Relaxed structures from a DFT study of S on Ir's site at the 1/2⟨110⟩ 60° dislocation in Ir (Fm-3m)

They can include metastable forms and reference structures, such as a clean host or a free molecule. Learned potentials proposed many of the starting structures, and made any amorphous part.

The defect in the dipole's cell (Ir629S), relaxed in PBEsol with the first 429 atoms held:
630
Lattice="41.2196 0 -0.6772 1.2199 26.5685 0.7014 0 0 8.1259" pbc="T T T"
Ir 34.02 0.874 -0.262
Ir 29.19 1.041 -0.292
Ir 24.336 1.26 -0.314
Ir 38.848 0.854 -0.192
Ir 35.643 3.057 -0.193
Ir 30.854 3.17 -0.224
Ir 26.027 3.374 -0.24
Ir 32.51 5.323 -0.163
Ir 27.737 5.492 -0.171
Ir 22.82 5.698 -0.175
Ir 40.429 3.069 -0.131
Ir 37.247 5.254 -0.142
Ir 34.148 7.5 -0.118
Ir 38.822 7.468 -0.115
Ir 29.502 7.641 -0.119
Ir 24.94 7.872 -0.109
Ir 20.484 8.04 -0.073
Ir 35.735 9.694 -0.085
Ir 40.367 9.702 -0.11
Ir 31.114 9.81 -0.072
Ir 26.536 10.019 -0.053
Ir 37.292 11.902 -0.063
Ir 38.824 14.131 -0.053
Ir 40.341 16.377 -0.074
Ir 41.806 18.627 -0.056
Ir 16.011 7.983 0.024
Ir 32.693 11.983 -0.032
Ir 28.119 12.183 -0.007
Ir 34.266 14.157 0.003
Ir 29.71 14.351 0.036
Ir 35.823 16.353 0.028
Ir 31.289 16.51 0.081
Ir 37.31 18.581 0.092
Ir 32.864 18.65 0.14
Ir 28.342 18.902 0.157
Ir 35.217 20.875 0.216
Ir 30.177 21.048 0.21
Ir 11.497 7.925 0.259
Ir 40.238 20.882 0.269
Ir 36.831 23.016 0.337
Ir 31.897 23.159 0.285
Ir 27.056 23.379 0.269
Ir 28.732 25.497 0.338
Ir 8.376 9.992 0.387
Ir 5.27 12.09 0.448
Ir 6.76 14.384 0.36
Ir 3.665 16.476 0.445
Ir 38.463 25.213 0.425
Ir 33.594 25.281 0.363
Ir 2.274 7.549 0.544
Ir 6.922 7.704 0.468
Ir 3.773 9.811 0.503
Ir 2.172 14.21 0.516
Ir 41.779 23.073 0.463
Ir 2.463 0.949 0.604
Ir 3.997 3.19 0.607
Ir 0.762 5.301 0.563
Ir 5.506 5.436 0.586
Ir 0.671 11.952 0.553
Ir 7.292 1.122 0.678
Ir 8.803 3.365 0.669
Ir 10.305 5.602 0.677
Ir 13.699 3.519 0.879
Ir 21.9 1.357 1.022
Ir 18.641 3.585 1.041
Ir 36.431 0.846 1.119
Ir 31.609 0.943 1.074
Ir 26.766 1.15 1.052
Ir 33.252 3.097 1.143
Ir 28.447 3.265 1.122
Ir 23.597 3.489 1.104
Ir 15.245 5.711 1.092
Ir 38.034 3.048 1.187
Ir 34.88 5.274 1.2
Ir 39.614 5.263 1.228
Ir 30.131 5.398 1.186
Ir 25.317 5.599 1.183
Ir 20.22 5.746 1.175
Ir 36.484 7.469 1.239
Ir 41.159 7.496 1.235
Ir 31.819 7.558 1.235
Ir 27.206 7.746 1.238
Ir 18.258 8.008 1.315
Ir 22.705 7.995 1.259
Ir 33.421 9.737 1.276
Ir 38.051 9.682 1.26
Ir 28.818 9.905 1.289
Ir 24.265 10.141 1.319
Ir 34.992 11.925 1.309
Ir 39.591 11.913 1.266
Ir 30.401 12.073 1.334
Ir 36.546 14.123 1.334
Ir 41.104 14.159 1.255
Ir 38.084 16.353 1.338
Ir 3.972 20.985 1.343
Ir 2.131 25.277 1.271
Ir 25.842 12.299 1.363
Ir 31.987 14.239 1.375
Ir 27.432 14.466 1.405
Ir 33.558 16.403 1.414
Ir 39.549 18.618 1.397
Ir 5.482 23.209 1.39
Ir 6.988 25.452 1.382
Ir 13.752 7.978 1.495
Ir 29.015 16.632 1.451
Ir 35.088 18.574 1.476
Ir 30.62 18.785 1.506
Ir 32.638 20.94 1.566
Ir 37.769 20.859 1.583
Ir 27.77 21.151 1.564
Ir 29.471 23.274 1.63
Ir 9.222 7.81 1.74
Ir 10.664 10.097 1.656
Ir 7.565 12.187 1.735
Ir 5.95 16.577 1.71
Ir 39.316 23.04 1.737
Ir 34.341 23.053 1.656
Ir 36.027 25.218 1.743
Ir 31.159 25.386 1.703
Ir 26.309 25.604 1.682
Ir 6.079 9.893 1.807
Ir 4.466 14.286 1.794
Ir 40.907 25.24 1.843
Ir 0.049 0.886 1.904
Ir 1.602 3.119 1.934
Ir 3.131 5.362 1.928
Ir 4.603 7.618 1.871
Ir 1.461 9.747 1.895
Ir 2.972 12.011 1.86
Ir 1.386 16.41 1.887
Ir 2.84 18.652 1.851
Ir 4.875 1.031 1.997
Ir 6.399 3.274 1.99
Ir 7.892 5.521 1.958
Ir 11.224 3.461 2.081
Ir 16.165 3.555 2.34
Ir 12.782 5.647 2.277
Ir 34.02 0.874 2.447
Ir 29.19 1.041 2.416
Ir 24.336 1.26 2.395
Ir 21.138 3.581 2.435
Ir 1.477 20.935 2.418
Ir 38.848 0.854 2.517
Ir 35.643 3.057 2.515
Ir 30.854 3.17 2.485
Ir 26.027 3.374 2.469
Ir 32.51 5.323 2.546
Ir 27.737 5.492 2.538
Ir 17.706 5.741 2.507
Ir 22.82 5.698 2.534
Ir 40.429 3.069 2.577
Ir 37.247 5.254 2.567
Ir 34.148 7.5 2.59
Ir 38.822 7.468 2.594
Ir 29.502 7.641 2.589
Ir 24.94 7.872 2.6
Ir 20.484 8.04 2.636
Ir 35.735 9.694 2.624
Ir 40.367 9.702 2.598
Ir 31.114 9.81 2.636
Ir 37.292 11.902 2.645
Ir 40.341 16.377 2.635
Ir 16.011 7.983 2.732
Ir 26.536 10.019 2.656
Ir 32.693 11.983 2.677
Ir 28.119 12.183 2.702
Ir 38.824 14.131 2.655
Ir 34.266 14.157 2.712
Ir 29.71 14.351 2.745
Ir 35.823 16.353 2.737
Ir 41.806 18.627 2.653
Ir 3.046 23.114 2.665
Ir 4.559 25.355 2.693
Ir 31.289 16.51 2.79
Ir 37.31 18.581 2.8
Ir 32.864 18.65 2.849
Ir 28.342 18.902 2.866
Ir 35.217 20.875 2.925
Ir 30.177 21.048 2.919
Ir 11.497 7.925 2.968
Ir 40.238 20.882 2.977
Ir 36.831 23.016 3.045
Ir 31.897 23.159 2.993
Ir 27.056 23.379 2.977
Ir 28.732 25.497 3.046
Ir 8.376 9.992 3.096
Ir 6.76 14.384 3.069
Ir 5.106 18.754 3.079
Ir 38.463 25.213 3.134
Ir 33.594 25.281 3.072
Ir 6.922 7.704 3.177
Ir 3.773 9.811 3.212
Ir 5.27 12.09 3.156
Ir 2.172 14.21 3.225
Ir 3.665 16.476 3.154
Ir 41.779 23.073 3.171
Ir 2.463 0.949 3.312
Ir 3.997 3.19 3.316
Ir 0.762 5.301 3.272
Ir 5.506 5.436 3.295
Ir 2.274 7.549 3.253
Ir 0.671 11.952 3.262
Ir 7.292 1.122 3.386
Ir 8.803 3.365 3.377
Ir 10.305 5.602 3.386
Ir 13.699 3.519 3.587
Ir 21.9 1.357 3.731
Ir 18.641 3.585 3.749
Ir 36.431 0.846 3.828
Ir 31.609 0.943 3.783
Ir 26.766 1.15 3.761
Ir 28.447 3.265 3.831
Ir 23.597 3.489 3.813
Ir 15.245 5.711 3.801
Ir 38.034 3.048 3.895
Ir 33.252 3.097 3.852
Ir 34.88 5.274 3.908
Ir 39.614 5.263 3.937
Ir 30.131 5.398 3.894
Ir 25.317 5.599 3.892
Ir 20.22 5.746 3.883
Ir 36.484 7.469 3.947
Ir 41.159 7.496 3.944
Ir 31.819 7.558 3.943
Ir 27.206 7.746 3.947
Ir 18.258 8.008 4.023
Ir 22.705 7.995 3.968
Ir 33.421 9.737 3.985
Ir 38.051 9.682 3.968
Ir 28.818 9.905 3.998
Ir 24.265 10.141 4.028
Ir 34.992 11.925 4.018
Ir 39.591 11.913 3.974
Ir 30.401 12.073 4.043
Ir 36.546 14.123 4.043
Ir 41.104 14.159 3.963
Ir 38.084 16.353 4.047
Ir 2.131 25.277 3.98
Ir 25.842 12.299 4.071
Ir 31.987 14.239 4.084
Ir 27.432 14.466 4.114
Ir 33.558 16.403 4.122
Ir 39.549 18.618 4.106
Ir 3.972 20.985 4.051
Ir 5.482 23.209 4.098
Ir 6.988 25.452 4.091
Ir 13.752 7.978 4.203
Ir 29.015 16.632 4.16
Ir 35.088 18.574 4.184
Ir 30.62 18.785 4.215
Ir 32.638 20.94 4.275
Ir 37.769 20.859 4.292
Ir 27.77 21.151 4.273
Ir 29.471 23.274 4.339
Ir 9.222 7.81 4.449
Ir 10.664 10.097 4.365
Ir 7.565 12.187 4.444
Ir 5.95 16.577 4.419
Ir 39.316 23.04 4.446
Ir 34.341 23.053 4.365
Ir 31.159 25.386 4.411
Ir 26.309 25.604 4.39
Ir 6.079 9.893 4.516
Ir 4.466 14.286 4.503
Ir 36.027 25.218 4.452
Ir 0.049 0.886 4.613
Ir 1.602 3.119 4.642
Ir 3.131 5.362 4.637
Ir 4.603 7.618 4.579
Ir 1.461 9.747 4.604
Ir 2.972 12.011 4.569
Ir 1.386 16.41 4.595
Ir 2.84 18.652 4.56
Ir 40.907 25.24 4.552
Ir 4.875 1.031 4.705
Ir 6.399 3.274 4.699
Ir 7.892 5.521 4.667
Ir 11.224 3.461 4.79
Ir 16.165 3.555 5.048
Ir 12.782 5.647 4.985
Ir 29.19 1.041 5.125
Ir 24.336 1.26 5.103
Ir 21.138 3.581 5.144
Ir 1.477 20.935 5.127
Ir 34.02 0.874 5.156
Ir 38.848 0.854 5.226
Ir 35.643 3.057 5.224
Ir 30.854 3.17 5.194
Ir 26.027 3.374 5.178
Ir 27.737 5.492 5.246
Ir 17.706 5.741 5.216
Ir 22.82 5.698 5.243
Ir 40.429 3.069 5.286
Ir 32.51 5.323 5.254
Ir 37.247 5.254 5.275
Ir 34.148 7.5 5.299
Ir 38.822 7.468 5.302
Ir 29.502 7.641 5.298
Ir 24.94 7.872 5.308
Ir 20.484 8.04 5.344
Ir 35.735 9.694 5.333
Ir 40.367 9.702 5.307
Ir 31.114 9.81 5.345
Ir 40.341 16.377 5.343
Ir 16.011 7.983 5.441
Ir 26.536 10.019 5.365
Ir 37.292 11.902 5.354
Ir 32.693 11.983 5.385
Ir 28.119 12.183 5.411
Ir 38.824 14.131 5.364
Ir 34.266 14.157 5.42
Ir 35.823 16.353 5.446
Ir 41.806 18.627 5.361
Ir 3.046 23.114 5.374
Ir 4.559 25.355 5.402
Ir 29.71 14.351 5.454
Ir 31.289 16.51 5.499
Ir 37.31 18.581 5.509
Ir 32.864 18.65 5.557
Ir 28.342 18.902 5.574
Ir 35.217 20.875 5.634
Ir 30.177 21.048 5.628
Ir 11.497 7.925 5.676
Ir 40.238 20.882 5.686
Ir 31.897 23.159 5.702
Ir 27.056 23.379 5.686
Ir 8.376 9.992 5.804
Ir 6.76 14.384 5.778
Ir 5.106 18.754 5.788
Ir 36.831 23.016 5.754
Ir 38.463 25.213 5.842
Ir 33.594 25.281 5.78
Ir 28.732 25.497 5.755
Ir 6.922 7.704 5.885
Ir 3.773 9.811 5.921
Ir 5.27 12.09 5.865
Ir 2.172 14.21 5.933
Ir 3.665 16.476 5.862
Ir 41.779 23.073 5.88
Ir 2.463 0.949 6.021
Ir 3.997 3.19 6.024
Ir 0.762 5.301 5.981
Ir 5.506 5.436 6.003
Ir 2.274 7.549 5.961
Ir 0.671 11.952 5.971
Ir 7.292 1.122 6.095
Ir 8.803 3.365 6.086
Ir 10.305 5.602 6.094
Ir 13.699 3.519 6.296
Ir 21.9 1.357 6.439
Ir 36.431 0.846 6.537
Ir 31.609 0.943 6.492
Ir 26.766 1.15 6.47
Ir 28.447 3.265 6.539
Ir 23.597 3.489 6.521
Ir 18.641 3.585 6.458
Ir 15.245 5.711 6.509
Ir 38.034 3.048 6.604
Ir 33.252 3.097 6.561
Ir 34.88 5.274 6.617
Ir 39.614 5.263 6.645
Ir 30.131 5.398 6.603
Ir 25.317 5.599 6.6
Ir 20.22 5.746 6.592
Ir 36.484 7.469 6.656
Ir 41.159 7.496 6.652
Ir 31.819 7.558 6.652
Ir 27.206 7.746 6.655
Ir 18.258 8.008 6.732
Ir 22.705 7.995 6.677
Ir 33.421 9.737 6.694
Ir 38.051 9.682 6.677
Ir 28.818 9.905 6.707
Ir 24.265 10.141 6.737
Ir 34.992 11.925 6.726
Ir 39.591 11.913 6.683
Ir 41.104 14.159 6.672
Ir 2.131 25.277 6.689
Ir 30.401 12.073 6.752
Ir 25.842 12.299 6.78
Ir 36.546 14.123 6.752
Ir 31.987 14.239 6.792
Ir 27.432 14.466 6.823
Ir 33.558 16.403 6.831
Ir 38.084 16.353 6.755
Ir 39.549 18.618 6.814
Ir 3.972 20.985 6.76
Ir 5.482 23.209 6.807
Ir 6.988 25.452 6.799
Ir 13.752 7.978 6.912
Ir 29.015 16.632 6.869
Ir 35.088 18.574 6.893
Ir 30.62 18.785 6.923
Ir 32.638 20.94 6.983
Ir 37.769 20.859 7.001
Ir 27.77 21.151 6.981
Ir 29.471 23.274 7.048
Ir 10.664 10.097 7.074
Ir 5.95 16.577 7.128
Ir 34.341 23.053 7.074
Ir 31.159 25.386 7.12
Ir 26.309 25.604 7.099
Ir 9.222 7.81 7.158
Ir 6.079 9.893 7.224
Ir 7.565 12.187 7.153
Ir 4.466 14.286 7.211
Ir 39.316 23.04 7.155
Ir 36.027 25.218 7.16
Ir 0.049 0.886 7.322
Ir 3.131 5.362 7.346
Ir 4.603 7.618 7.288
Ir 1.461 9.747 7.313
Ir 2.972 12.011 7.277
Ir 1.386 16.41 7.304
Ir 2.84 18.652 7.269
Ir 40.907 25.24 7.261
Ir 4.875 1.031 7.414
Ir 1.602 3.119 7.351
Ir 6.399 3.274 7.407
Ir 7.892 5.521 7.376
Ir 11.224 3.461 7.498
Ir 12.782 5.647 7.694
Ir 16.165 3.555 7.757
Ir 1.477 20.935 7.836
Ir 21.138 3.581 7.852
Ir 17.706 5.741 7.925
Ir 3.046 23.114 8.083
Ir 4.559 25.355 8.11
Ir 5.106 18.754 8.497
Ir 21.997 10.229 -0.011
Ir 23.564 12.402 0.024
Ir 17.475 10.244 0.074
Ir 19.002 12.497 0.07
Ir 25.146 14.569 0.064
Ir 15.951 14.683 0.141
Ir 20.553 14.696 0.094
Ir 26.727 16.74 0.107
Ir 22.119 16.886 0.122
Ir 12.945 10.177 0.213
Ir 14.444 12.432 0.159
Ir 11.351 14.57 0.232
Ir 23.712 19.073 0.151
Ir 25.385 21.24 0.206
Ir 9.858 12.287 0.305
Ir 23.893 25.695 0.313
Ir 12.144 1.305 0.774
Ir 17.029 1.388 0.947
Ir 19.733 10.259 1.377
Ir 21.284 12.467 1.398
Ir 22.851 14.649 1.432
Ir 15.215 10.218 1.491
Ir 16.724 12.462 1.463
Ir 13.651 14.635 1.536
Ir 18.254 14.693 1.46
Ir 24.428 16.828 1.468
Ir 15.17 16.892 1.533
Ir 19.803 16.923 1.483
Ir 12.03 19.035 1.535
Ir 26.037 19 1.512
Ir 16.705 19.123 1.488
Ir 21.398 19.122 1.503
Ir 8.786 21.141 1.482
Ir 13.538 21.288 1.508
Ir 18.281 21.363 1.517
Ir 10.29 23.388 1.458
Ir 15.072 23.542 1.504
Ir 11.819 25.631 1.454
Ir 12.153 12.371 1.58
Ir 9.053 14.483 1.646
Ir 10.543 16.765 1.586
Ir 7.398 18.868 1.626
Ir 23.01 21.308 1.553
Ir 24.654 23.469 1.612
Ir 19.868 23.559 1.579
Ir 16.653 25.746 1.564
Ir 21.484 25.751 1.647
Ir 9.718 1.218 2.071
Ir 14.584 1.354 2.224
Ir 19.469 1.398 2.348
Ir 21.997 10.23 2.698
Ir 23.564 12.403 2.733
Ir 17.475 10.244 2.783
Ir 19.005 12.479 2.779
Ir 25.146 14.57 2.772
Ir 20.549 14.694 2.802
Ir 26.727 16.74 2.816
Ir 22.115 16.89 2.831
Ir 6.395 21.055 2.807
Ir 7.887 23.301 2.781
Ir 12.688 23.463 2.841
Ir 9.407 25.544 2.773
Ir 12.944 10.177 2.923
Ir 14.444 12.428 2.867
Ir 11.348 14.569 2.94
Ir 15.952 14.678 2.85
Ir 12.855 16.838 2.9
Ir 17.484 16.879 2.855
Ir 9.707 18.959 2.924
Ir 14.347 19.076 2.89
Ir 19.062 19.132 2.867
Ir 23.718 19.074 2.867
Ir 11.165 21.219 2.852
Ir 25.382 21.241 2.914
Ir 20.652 21.35 2.895
Ir 15.886 21.354 2.872
Ir 17.478 23.568 2.901
Ir 14.231 25.704 2.856
Ir 9.858 12.285 3.014
Ir 8.243 16.679 2.994
Ir 22.261 23.53 2.952
Ir 23.894 25.695 3.021
Ir 19.07 25.765 2.968
Ir 12.145 1.306 3.482
Ir 17.029 1.386 3.656
S 16.891 19.439 3.785
Ir 19.733 10.257 4.088
Ir 21.284 12.469 4.107
Ir 22.851 14.649 4.14
Ir 15.215 10.218 4.199
Ir 16.725 12.466 4.172
Ir 13.646 14.625 4.245
Ir 18.249 14.7 4.176
Ir 24.427 16.827 4.176
Ir 15.163 16.873 4.23
Ir 19.785 16.922 4.202
Ir 12.036 19.032 4.246
Ir 26.038 19.001 4.221
Ir 21.383 19.121 4.215
Ir 8.788 21.141 4.19
Ir 13.542 21.269 4.227
Ir 10.291 23.388 4.166
Ir 15.079 23.526 4.217
Ir 11.819 25.629 4.163
Ir 12.156 12.378 4.288
Ir 10.545 16.768 4.294
Ir 7.397 18.868 4.336
Ir 23.008 21.306 4.263
Ir 18.281 21.363 4.25
Ir 24.653 23.468 4.321
Ir 19.881 23.572 4.288
Ir 16.651 25.744 4.274
Ir 9.053 14.483 4.355
Ir 21.486 25.752 4.356
Ir 9.718 1.219 4.779
Ir 14.583 1.356 4.932
Ir 19.468 1.398 5.056
Ir 21.997 10.229 5.406
Ir 23.564 12.403 5.442
Ir 17.475 10.244 5.492
Ir 19.005 12.479 5.486
Ir 25.146 14.57 5.481
Ir 20.549 14.693 5.509
Ir 26.728 16.74 5.524
Ir 22.117 16.889 5.537
Ir 6.394 21.055 5.516
Ir 7.887 23.301 5.49
Ir 12.687 23.464 5.547
Ir 9.407 25.544 5.481
Ir 12.945 10.178 5.63
Ir 14.444 12.428 5.578
Ir 15.952 14.681 5.559
Ir 12.856 16.838 5.607
Ir 17.479 16.915 5.56
Ir 9.707 18.959 5.631
Ir 14.362 19.086 5.592
Ir 19.061 19.128 5.603
Ir 23.717 19.073 5.571
Ir 11.165 21.218 5.56
Ir 25.385 21.241 5.622
Ir 15.882 21.346 5.613
Ir 20.637 21.347 5.605
Ir 17.479 23.555 5.61
Ir 14.23 25.703 5.56
Ir 9.858 12.286 5.722
Ir 11.349 14.569 5.65
Ir 8.243 16.679 5.704
Ir 22.261 23.53 5.663
Ir 23.895 25.696 5.731
Ir 19.069 25.764 5.679
Ir 12.146 1.304 6.194
Ir 17.028 1.387 6.365
Ir 19.733 10.259 6.799
Ir 21.284 12.467 6.815
Ir 22.851 14.649 6.847
Ir 15.215 10.218 6.908
Ir 16.725 12.463 6.88
Ir 18.251 14.698 6.885
Ir 24.429 16.826 6.884
Ir 15.18 16.905 6.917
Ir 19.801 16.918 6.902
Ir 26.036 19.001 6.932
Ir 16.704 19.125 6.898
Ir 21.395 19.122 6.93
Ir 8.786 21.142 6.899
Ir 13.533 21.284 6.927
Ir 18.257 21.335 6.944
Ir 10.29 23.388 6.874
Ir 15.074 23.536 6.934
Ir 11.818 25.63 6.871
Ir 12.153 12.371 6.999
Ir 13.651 14.636 6.951
Ir 10.544 16.766 7.003
Ir 7.399 18.868 7.047
Ir 12.03 19.033 6.959
Ir 23.009 21.308 6.969
Ir 24.653 23.468 7.03
Ir 19.866 23.556 6.994
Ir 16.653 25.746 6.98
Ir 9.054 14.483 7.063
Ir 21.484 25.75 7.064
Ir 9.718 1.217 7.488
Ir 14.582 1.356 7.642
Ir 19.468 1.397 7.765
Ir 6.395 21.055 8.225
Ir 7.887 23.302 8.198
Ir 9.406 25.544 8.19
Ir 12.858 16.839 8.316
Ir 17.484 16.922 8.262
Ir 9.724 18.961 8.339
Ir 14.374 19.093 8.287
Ir 19.052 19.137 8.268
Ir 11.165 21.223 8.271
Ir 15.897 21.339 8.274
Ir 20.639 21.343 8.315
Ir 12.683 23.465 8.258
Ir 17.473 23.554 8.321
Ir 14.231 25.701 8.265
Ir 8.242 16.68 8.412
Ir 22.258 23.53 8.369
Ir 19.07 25.763 8.385

The defect in the perfect supercell (Ir242S), relaxed in PBEsol with the first 33 atoms held:
243
Lattice="21.1117 0 1.3543 11.7287 19.9043 1.3543 0 0 8.1259" pbc="T T T"
Ir 7.037 6.635 1.354
Ir 7.819 4.423 2.709
Ir 9.383 6.635 2.709
Ir 6.255 8.846 2.709
Ir 10.947 8.846 2.709
Ir 25.021 8.846 2.709
Ir 17.202 11.058 2.709
Ir 21.894 11.058 2.709
Ir 18.766 13.27 2.709
Ir 7.037 6.635 4.063
Ir 19.548 11.058 4.063
Ir 21.112 13.27 4.063
Ir 7.819 4.423 5.417
Ir 9.383 6.635 5.417
Ir 6.255 8.846 5.417
Ir 10.947 8.846 5.417
Ir 25.021 8.846 5.417
Ir 17.202 11.058 5.417
Ir 21.894 11.058 5.417
Ir 18.766 13.27 5.417
Ir 7.037 6.635 6.772
Ir 19.548 11.058 6.772
Ir 21.112 13.27 6.772
Ir 7.819 4.423 8.126
Ir 9.383 6.635 8.126
Ir 6.255 8.846 8.126
Ir 10.947 8.846 8.126
Ir 25.021 8.846 8.126
Ir 17.202 11.058 8.126
Ir 21.894 11.058 8.126
Ir 18.766 13.27 8.126
Ir 19.548 11.058 9.48
Ir 21.112 13.27 9.48
Ir 16.398 0.011 1.35
Ir 17.986 2.249 1.344
Ir 2.356 0 1.358
Ir 7.036 0 1.354
Ir 11.724 0 1.356
Ir 3.913 2.215 1.352
Ir 8.601 2.212 1.354
Ir 13.294 2.212 1.351
Ir 5.474 4.425 1.353
Ir 10.165 4.424 1.354
Ir 14.857 4.424 1.352
Ir 11.729 6.635 1.354
Ir 16.419 6.64 1.353
Ir 8.601 8.846 1.354
Ir 13.293 8.844 1.352
Ir 10.165 11.057 1.356
Ir 14.856 11.059 1.353
Ir 11.73 13.266 1.355
Ir 13.293 15.482 1.352
Ir 4.679 0 2.71
Ir 9.381 -0.001 2.709
Ir 14.055 0 2.717
Ir 18.772 0.007 2.738
Ir 1.563 2.212 2.707
Ir 6.257 2.212 2.707
Ir 10.944 2.212 2.709
Ir 15.636 2.209 2.706
Ir 20.329 2.211 2.687
Ir 3.126 4.423 2.708
Ir 12.51 4.424 2.707
Ir 17.197 4.434 2.713
Ir 21.894 4.424 2.707
Ir 4.692 6.635 2.708
Ir 14.073 6.637 2.708
Ir 18.767 6.639 2.707
Ir 23.457 6.636 2.708
Ir 15.638 8.846 2.709
Ir 20.33 8.848 2.708
Ir 7.818 11.056 2.71
Ir 12.511 11.057 2.709
Ir 26.585 11.057 2.709
Ir 9.382 13.265 2.71
Ir 14.075 13.268 2.709
Ir 23.456 13.27 2.71
Ir 28.149 13.267 2.711
Ir 10.954 15.464 2.717
Ir 15.639 15.482 2.708
Ir 20.33 15.481 2.709
Ir 25.019 15.48 2.711
Ir 29.711 15.468 2.714
Ir 12.509 17.69 2.706
Ir 17.205 17.693 2.708
Ir 21.893 17.692 2.711
Ir 26.574 17.688 2.715
Ir 31.294 17.674 2.705
Ir 2.355 0.001 4.058
Ir 7.037 0.001 4.06
Ir 11.73 0 4.07
Ir 16.413 0.005 4.075
Ir 21.109 0.001 4.068
Ir 3.912 2.214 4.062
Ir 8.601 2.213 4.063
Ir 13.29 2.217 4.06
Ir 17.985 2.21 4.067
Ir 5.474 4.423 4.062
Ir 10.165 4.424 4.063
Ir 14.851 4.423 4.059
Ir 19.548 4.422 4.061
Ir 11.728 6.635 4.063
Ir 16.424 6.623 4.064
Ir 21.112 6.634 4.062
Ir 8.602 8.846 4.063
Ir 13.292 8.847 4.062
Ir 17.983 8.848 4.062
Ir 22.676 8.848 4.063
Ir 10.165 11.055 4.063
Ir 14.857 11.058 4.064
Ir 24.239 11.058 4.064
Ir 11.728 13.27 4.071
Ir 16.421 13.269 4.063
Ir 25.802 13.268 4.064
Ir 13.299 15.48 4.061
Ir 17.984 15.48 4.064
Ir 22.673 15.481 4.064
Ir 27.367 15.481 4.064
Ir 14.858 17.689 4.059
Ir 19.547 17.692 4.063
Ir 24.236 17.691 4.065
Ir 28.923 17.684 4.077
Ir 0.012 0.005 5.407
Ir 4.696 0.002 5.419
Ir 9.384 0 5.416
Ir 14.06 0.001 5.413
Ir 1.564 2.212 5.416
Ir 6.256 2.212 5.415
Ir 10.945 2.213 5.418
Ir 15.638 2.217 5.413
Ir 20.32 2.197 5.429
Ir 3.131 4.424 5.416
Ir 12.51 4.424 5.417
Ir 17.201 4.431 5.413
Ir 21.893 4.423 5.417
Ir 4.692 6.636 5.417
Ir 14.073 6.637 5.417
Ir 18.768 6.639 5.417
Ir 23.458 6.636 5.415
Ir 15.639 8.846 5.413
Ir 20.331 8.847 5.417
Ir 7.819 11.057 5.418
Ir 12.511 11.058 5.415
Ir 26.585 11.057 5.418
Ir 9.382 13.267 5.421
Ir 14.077 13.268 5.418
Ir 23.457 13.27 5.418
Ir 28.149 13.269 5.42
Ir 10.953 15.466 5.413
Ir 15.639 15.481 5.418
Ir 20.329 15.482 5.418
Ir 25.021 15.481 5.419
Ir 29.713 15.481 5.419
Ir 12.516 17.694 5.412
Ir 17.204 17.692 5.417
Ir 21.891 17.692 5.418
Ir 26.585 17.694 5.421
Ir 31.283 17.686 5.43
Ir 18.767 0.004 5.456
Ir 16.398 0.015 6.739
Ir 2.349 0.002 6.769
Ir 7.038 0.001 6.771
Ir 11.726 0 6.777
Ir 3.91 2.213 6.77
Ir 8.6 2.211 6.772
Ir 13.293 2.212 6.771
Ir 17.986 2.223 6.762
Ir 5.474 4.425 6.771
Ir 10.163 4.423 6.771
Ir 14.857 4.426 6.77
Ir 19.549 4.424 6.77
Ir 11.729 6.635 6.771
Ir 16.419 6.639 6.772
Ir 21.111 6.638 6.77
Ir 8.601 8.846 6.772
Ir 13.293 8.847 6.771
Ir 17.984 8.848 6.771
Ir 22.677 8.847 6.772
Ir 10.165 11.055 6.773
Ir 14.856 11.058 6.773
Ir 24.24 11.058 6.772
Ir 11.73 13.267 6.777
Ir 16.421 13.27 6.771
Ir 25.803 13.269 6.773
Ir 13.293 15.48 6.771
Ir 17.984 15.481 6.771
Ir 22.675 15.481 6.773
Ir 27.368 15.483 6.774
Ir 14.858 17.694 6.77
Ir 19.547 17.693 6.773
Ir 24.237 17.691 6.775
Ir 28.945 17.712 6.777
Ir 0.033 0.017 8.113
Ir 4.695 0.001 8.125
Ir 9.383 0 8.126
Ir 14.071 0.001 8.131
Ir 1.566 2.214 8.123
Ir 6.256 2.212 8.126
Ir 10.947 2.213 8.126
Ir 15.654 2.213 8.113
Ir 20.337 2.223 8.114
Ir 3.131 4.424 8.126
Ir 12.51 4.424 8.124
Ir 17.204 4.427 8.125
Ir 21.899 4.432 8.124
Ir 4.692 6.637 8.125
Ir 14.075 6.634 8.125
Ir 18.766 6.637 8.124
Ir 23.453 6.628 8.125
Ir 15.638 8.847 8.126
Ir 20.331 8.848 8.125
Ir 7.819 11.057 8.127
Ir 12.511 11.056 8.127
Ir 26.587 11.058 8.127
Ir 9.384 13.268 8.126
Ir 14.075 13.27 8.127
Ir 23.456 13.268 8.127
Ir 28.15 13.267 8.126
Ir 10.948 15.479 8.131
Ir 15.639 15.481 8.125
Ir 20.331 15.481 8.126
Ir 25.019 15.481 8.126
Ir 29.71 15.482 8.13
Ir 12.506 17.707 8.115
Ir 17.202 17.693 8.126
Ir 21.891 17.692 8.128
Ir 26.586 17.69 8.131
Ir 31.3 17.68 8.092
Ir 19.548 4.427 9.478
Ir 21.11 6.638 9.48
Ir 17.985 8.848 9.48
Ir 22.676 8.847 9.48
Ir 24.242 11.06 9.48
Ir 16.421 13.27 9.481
Ir 25.802 13.27 9.481
Ir 17.985 15.481 9.481
Ir 22.675 15.48 9.481
Ir 27.359 15.47 9.484
Ir 14.857 17.694 9.478
Ir 19.548 17.694 9.481
Ir 24.238 17.692 9.48
Ir 28.928 17.689 9.47
S 30.302 19.625 9.933
